Relaxed surfaces of Mg2Sn2As3P (C2)

Miller indices refer to the conventional cell with roughly a = 13.4 Å, b = 6.1 Å, c = 6.1 Å, beta = 116.8°. A slab's termination, or an adsorbate's site, needn't be the most stable one. Unless it was free, the lattice is the bulk crystal's, which may come from another functional.

A (100) slab (12 As, 8 Mg, 4 P and 8 Sn atoms), relaxed in r2SCAN+rVV10:
32
Lattice="6.0438 0 0 0 12.0089 0 0 0 26.0879" pbc="T T F"
As 1.039 9.723 7.067
As 5.219 11.32 7.09
Sn 3.129 10.501 8.59
Mg 5.823 1.143 8.819
Sn 2.359 3.65 8.832
Mg 0.325 7.996 8.842
As 1.675 5.975 9.871
P 4.524 2.975 10.034
As 1.705 0.082 10.173
P 4.484 8.973 10.156
Mg 6.03 4.539 11.375
Mg 0.011 10.508 11.502
Sn 3.144 7.397 11.554
Sn 3.176 1.563 11.686
As 1.631 9.009 12.941
As 1.575 3.172 12.999
As 4.653 0.022 13.147
As 4.597 5.859 13.089
Sn 0.154 7.468 14.401
Sn 0.122 1.633 14.534
Mg 3.033 10.531 14.586
Mg 3.009 4.491 14.712
P 1.462 0.057 15.932
As 4.727 8.948 15.915
P 1.502 6.055 16.054
As 4.697 3.055 16.216
Mg 3.347 1.034 17.246
Sn 5.381 5.381 17.256
Mg 2.801 7.888 17.268
Sn 0.107 10.538 17.497
As 2.197 9.72 18.998
As 4.061 11.316 19.021

A (100) slab with CO added as an adsorbate (12 As, 1 C, 8 Mg, 1 O, 4 P and 8 Sn atoms), relaxed in r2SCAN+rVV10 with the first 18 atoms held:
34
Lattice="6.0438 0 0 0 12.0089 0 0 0 26.0879" pbc="T T F"
As 1.039 9.723 5.817
As 5.219 11.32 5.84
Sn 3.129 10.501 7.34
Mg 5.823 1.143 7.569
Sn 2.359 3.65 7.582
Mg 0.325 7.996 7.592
As 1.675 5.975 8.621
P 4.524 2.975 8.784
As 1.705 0.082 8.923
P 4.484 8.973 8.906
Mg 6.03 4.539 10.125
Sn 3.144 7.397 10.304
Mg 0.011 10.508 10.252
Sn 3.176 1.563 10.436
As 1.575 3.172 11.749
As 1.631 9.009 11.691
As 4.597 5.859 11.839
As 4.653 0.022 11.897
Sn 0.158 7.464 13.151
Sn 0.122 1.629 13.282
Mg 3.043 10.531 13.338
Mg 3.013 4.489 13.464
P 1.469 0.052 14.667
As 4.719 8.934 14.666
P 1.504 6.053 14.81
As 4.707 3.054 14.967
Sn 5.376 5.38 16.004
Mg 2.779 7.902 16.022
Mg 3.246 1.147 16.074
Sn 0.09 10.549 16.224
C 1.743 2.007 17.594
As 2.175 9.743 17.745
As 4.051 11.325 17.752
O 0.947 2.126 18.383
